Relaxed structures: Al0.75Ga0.25N/GaN on GaN(0001)

Each layer is strained to the substrate's lattice, and an alloy is one quasirandom cell.

A superlattice of the two layers (Al18Ga30N48), relaxed in r2SCAN:
96
Lattice="6.364 0 0 -3.182 5.5114 0 0 0 30.4747" pbc="T T T"
N 0.002 1.793 0.642
N -1.628 4.617 0.638
N 1.627 4.614 0.647
N 3.18 1.835 0.663
Al 1.592 0.917 1.227
Al 4.772 0.921 1.22
Ga -0.003 3.674 1.217
Al 3.185 3.673 1.216
N 1.591 0.915 3.132
N 4.774 0.957 3.115
N 3.219 3.657 3.106
N -0.035 3.657 3.163
Al 0.001 1.834 3.707
Al 3.182 1.841 3.695
Al -1.596 4.593 3.717
Ga 1.597 4.592 3.722
N 0 1.877 5.597
N 3.181 1.88 5.586
N -1.594 4.553 5.617
N 1.593 4.554 5.675
Ga 1.593 0.921 6.213
Ga 4.77 0.928 6.224
Al -0.007 3.672 6.221
Al 3.188 3.671 6.223
N -0.003 3.672 8.124
N 3.185 3.669 8.12
N 1.593 0.921 8.166
N 4.77 0.923 8.176
Al 0.001 1.839 8.712
Al 3.18 1.842 8.72
Al -1.594 4.59 8.701
Al 1.593 4.588 8.699
N 0.003 1.797 10.595
N 3.179 1.839 10.613
N -1.627 4.613 10.589
N 1.627 4.61 10.592
Al 1.591 0.918 11.185
Al 4.773 0.921 11.175
Ga -0.002 3.674 11.186
Al 3.185 3.673 11.181
N 1.591 0.917 13.088
N 4.774 0.959 13.068
N -0.035 3.654 13.13
N 3.219 3.654 13.072
Al 0.001 1.829 13.669
Al 3.182 1.836 13.657
Al -1.597 4.597 13.672
Ga 1.598 4.597 13.678
N 0 1.832 15.563
N 3.182 1.836 15.555
N -1.594 4.594 15.564
N 1.593 4.594 15.621
Ga 1.592 0.919 16.207
Ga 4.772 0.927 16.217
Ga -0.008 3.669 16.212
Ga 3.189 3.668 16.217
N 1.592 0.919 18.169
N 4.772 0.922 18.175
N -0.003 3.672 18.171
N 3.185 3.671 18.175
Ga 0.001 1.837 18.803
Ga 3.181 1.836 18.805
Ga -1.591 4.593 18.802
Ga 1.591 4.592 18.796
N 0.001 1.837 20.762
N 3.182 1.836 20.764
N -1.591 4.593 20.762
N 1.591 4.592 20.758
Ga 1.591 0.918 21.393
Ga 4.774 0.918 21.39
Ga 0.001 3.674 21.39
Ga 3.182 3.675 21.39
N 1.591 0.918 23.352
N 4.774 0.918 23.35
N 0 3.674 23.35
N 3.182 3.675 23.35
Ga 0 1.838 23.98
Ga 3.183 1.837 23.978
Ga -1.59 4.592 23.981
Ga 1.591 4.593 23.981
N 0 1.838 25.94
N 3.183 1.837 25.936
N -1.59 4.592 25.941
N 1.591 4.593 25.941
Ga 1.593 0.92 26.565
Ga 4.772 0.919 26.568
Ga 0 3.674 26.573
Ga 3.182 3.673 26.567
N 1.594 0.921 28.522
N 4.771 0.92 28.526
N 0 3.674 28.536
N 3.182 3.671 28.526
Ga 0.001 1.832 29.156
Ga 3.181 1.836 29.165
Ga -1.594 4.597 29.154
Ga 1.594 4.595 29.159
